Relaxed crystal structures

SrMg3In (P63/mmc), relaxed in r2SCAN:
{"group": "P6_3/mmc", "cell": {"a": 6.236, "c": 9.221}, "sites": [["Sr", "2b", 0, 0, 0.25], ["Mg", "6g", 0.5, 0, 0], ["In", "2c", "1/3", "2/3", 0.25]]}

SrMg3In (I4mm), relaxed in r2SCAN:
{"group": "I4mm", "cell": {"a": 4.667, "c": 13.293}, "sites": [["Sr", "2a", 0, 0, 0], ["Mg", "4b", 0, 0.5, 0.2646], ["In", "2a", 0, 0, 0.4014], ["Mg", "2a", 0, 0, 0.6159]]}

SrMg3In (Pnma), relaxed in r2SCAN:
{"group": "Pnma", "cell": {"a": 9.543, "b": 4.681, "c": 12.841}, "sites": [["Sr", "4c", 0.3156, 0.25, 0.0031], ["In", "4c", 0.8745, 0.25, 0.1275], ["Mg", "4c", 0.9404, 0.25, 0.903], ["Mg", "4c", 0.1497, 0.25, 0.7223], ["Mg", "4c", 0.1019, 0.25, 0.2756]]}

SrMg3In (P4/nmm), relaxed in r2SCAN:
{"group": "P4/nmm", "origin": 1, "cell": {"a": 4.908, "c": 11.504}, "sites": [["Mg", "2c", 0, 0.5, 0.003], ["Mg", "4f", 0, 0, 0.1614], ["In", "2c", 0, 0.5, 0.3062], ["Sr", "2c", 0, 0.5, 0.6125]]}

SrMg5In (P4/nmm), no spin, relaxed in r2SCAN:
{"group": "P4/nmm", "origin": 1, "cell": {"a": 4.782, "c": 16.051}, "sites": [["Mg", "2a", 0, 0, 0], ["Mg", "2c", 0, 0.5, 0.1238], ["Mg", "2c", 0, 0.5, 0.8769], ["Mg", "4f", 0, 0, 0.2485], ["In", "2c", 0, 0.5, 0.3599], ["Sr", "2c", 0, 0.5, 0.5835]]}

SrMg3In (Fm-3m), relaxed in r2SCAN:
{"group": "Fm-3m", "cell": {"a": 14.752}, "sites": [["Sr", "24e", 0.2233, 0, 0], ["In", "24d", 0, 0.25, 0.25], ["Mg", "4a", 0, 0, 0], ["Mg", "4b", 0.5, 0.5, 0.5], ["Mg", "32f", 0.1731, 0.1731, 0.1731], ["Mg", "32f", 0.3771, 0.3771, 0.3771]]}

SrMg3In (R3m), relaxed in r2SCAN:
{"group": "R3m", "cell": {"a": 10.523, "c": 25.782}, "sites": [["Sr", "9b", 0.1501, -0.1501, 0.0744], ["Sr", "9b", -0.144, 0.144, -0.0739], ["In", "3a", 0, 0, 0.0057], ["Mg", "3a", 0, 0, 0.4985], ["Mg", "9b", -0.1672, 0.1672, 0.1663], ["Mg", "9b", 0.1665, -0.1665, 0.3331], ["Mg", "3a", 0, 0, 0.1715], ["Mg", "9b", 0.232, -0.232, -0.0587], ["In", "3a", 0, 0, -0.1724], ["Mg", "9b", -0.2317, 0.2317, 0.0579], ["In", "3a", 0, 0, 0.3729], ["In", "9b", 0.5016, -0.5016, -0.1249], ["Mg", "3a", 0, 0, -0.3757], ["Mg", "9b", -0.4975, 0.4975, 0.1246]]}

SrMg3In (Immm), no spin, relaxed in r2SCAN:
{"group": "Immm", "cell": {"a": 10.369, "b": 10.495, "c": 14.869}, "sites": [["Sr", "4i", 0, 0, 0.2165], ["Sr", "8n", 0.2155, 0.2213, 0], ["In", "2a", 0, 0, 0], ["Mg", "2b", 0, 0.5, 0.5], ["In", "2d", 0.5, 0, 0.5], ["In", "8k", 0.25, 0.25, 0.25], ["Mg", "2c", 0.5, 0.5, 0], ["Mg", "8m", 0.3454, 0, 0.1735], ["Mg", "8l", 0, 0.3461, 0.1731], ["Mg", "8m", 0.7541, 0, 0.376], ["Mg", "8l", 0, 0.754, 0.3762]]}

SrMg3In (I4/mmm), relaxed in r2SCAN:
{"group": "I4/mmm", "cell": {"a": 4.815, "c": 23.819}, "sites": [["Mg", "2a", 0, 0, 0], ["Mg", "2b", 0, 0, 0.5], ["Mg", "8g", 0, 0.5, 0.0828], ["In", "4e", 0, 0, 0.1559], ["Sr", "4e", 0, 0, 0.3056]]}

SrMg3In (P63mc), relaxed in r2SCAN:
{"group": "P6_3mc", "cell": {"a": 10.489, "c": 8.715}, "sites": [["Sr", "6c", 0.4746, -0.4746, 0.26], ["Mg", "2a", 0, 0, -0.0052], ["Mg", "6c", 0.1051, -0.1051, 0.2445], ["In", "6c", 0.1693, -0.1693, 0.5572], ["Mg", "6c", 0.172, -0.172, 0.9319], ["Mg", "2b", "1/3", "2/3", 0.6163], ["Mg", "2b", "1/3", "2/3", 0.9748]]}

SrMg3In (Pmma), relaxed in r2SCAN:
{"group": "Pmma", "cell": {"a": 4.846, "b": 4.838, "c": 23.575}, "sites": [["Mg", "2e", 0.25, 0, 0.0421], ["Mg", "2f", 0.25, 0.5, 0.9586], ["In", "2f", 0.25, 0.5, 0.1147], ["Sr", "2e", 0.25, 0, 0.8465], ["Sr", "2f", 0.25, 0.5, 0.2646], ["In", "2e", 0.25, 0, 0.696], ["Mg", "2e", 0.25, 0, 0.3769], ["Mg", "2f", 0.25, 0.5, 0.6226], ["Mg", "2f", 0.25, 0.5, 0.4602], ["Mg", "2e", 0.25, 0, 0.541]]}

SrMgIn (Pnma), no spin, relaxed in r2SCAN:
{"group": "Pnma", "cell": {"a": 8.23, "b": 5.036, "c": 8.84}, "sites": [["Sr", "4c", 0.0049, 0.25, 0.6945], ["Mg", "4c", 0.1641, 0.25, 0.0719], ["In", "4c", 0.2913, 0.25, 0.3976]]}

SrMg3In (C2/m), relaxed in r2SCAN:
{"group": "I2/m", "cell": {"a": 20.466, "b": 4.949, "c": 11.127, "beta": 92.02}, "sites": [["In", "4i", 0.3111, 0, 0.4486], ["Sr", "4i", 0.3142, 0, 0.1283], ["Mg", "4i", 0.3042, 0.5, 0.6031], ["Mg", "4i", 0.2987, 0.5, 0.8965], ["Mg", "4i", 0.3338, 0, 0.7617], ["In", "4i", 0.4315, 0.5, 0.0502], ["Sr", "4i", 0.4197, 0.5, 0.3651], ["Mg", "4i", 0.4435, 0, 0.5912], ["Mg", "4i", 0.4929, 0, 0.8635], ["Mg", "4i", 0.4273, 0.5, 0.767]]}

SrMg4 (P4/nmm), no spin, relaxed in r2SCAN:
{"group": "P4/nmm", "origin": 1, "cell": {"a": 4.824, "c": 12.51}, "sites": [["Mg", "2c", 0, 0.5, 0.0014], ["Mg", "4f", 0, 0, 0.1569], ["Mg", "2c", 0, 0.5, 0.307], ["Sr", "2c", 0, 0.5, 0.6116]]}

SrMg4 (Fm-3m), no spin, relaxed in r2SCAN:
{"group": "Fm-3m", "cell": {"a": 15.021}, "sites": [["Sr", "24e", 0.2226, 0, 0], ["Mg", "24d", 0, 0.25, 0.25], ["Mg", "4a", 0, 0, 0], ["Mg", "4b", 0.5, 0.5, 0.5], ["Mg", "32f", 0.1738, 0.1738, 0.1738], ["Mg", "32f", 0.376, 0.376, 0.376]]}
